Relaxed structures from a DFT study of gaseous AuCl(PF3); name: chloro(trifluorophosphine)gold

They can include metastable forms and fragments. An ion may have rearranged or come apart. Learned potentials proposed many of the starting structures.

The neutral form of AuCl(PF3) (1 Au, 1 Cl, 3 F and 1 P atoms, singlet), relaxed in ωB97X-D3(BJ):
6
pbc="F F F"
Au -1.327 -0.07 0.541
Cl -3.409 -0.181 1.39
F 1.816 -0.677 0.496
P 0.684 0.037 -0.279
F 0.918 -0.544 -1.692
F 1.319 1.436 -0.455

The cation of AuCl(PF3) (1 Au, 1 Cl, 3 F and 1 P atoms, charge +1, doublet), relaxed in ωB97X-D3(BJ):
6
pbc="F F F"
Au -1.349 -0.084 0.527
Cl -3.456 -0.163 1.429
F 1.827 -0.653 0.526
P 0.753 0.036 -0.309
F 0.927 -0.586 -1.69
F 1.298 1.449 -0.483

The anion of AuCl(PF3) (1 Au, 1 Cl, 3 F and 1 P atoms, charge -1, doublet), relaxed in ωB97X-D3(BJ):
6
pbc="F F F"
Au -1.306 -0.047 0.356
Cl -3.583 -0.344 0.706
F 1.576 -0.921 1.057
P 0.913 0.25 0.031
F 1.458 -0.587 -1.229
F 0.943 1.648 -0.922
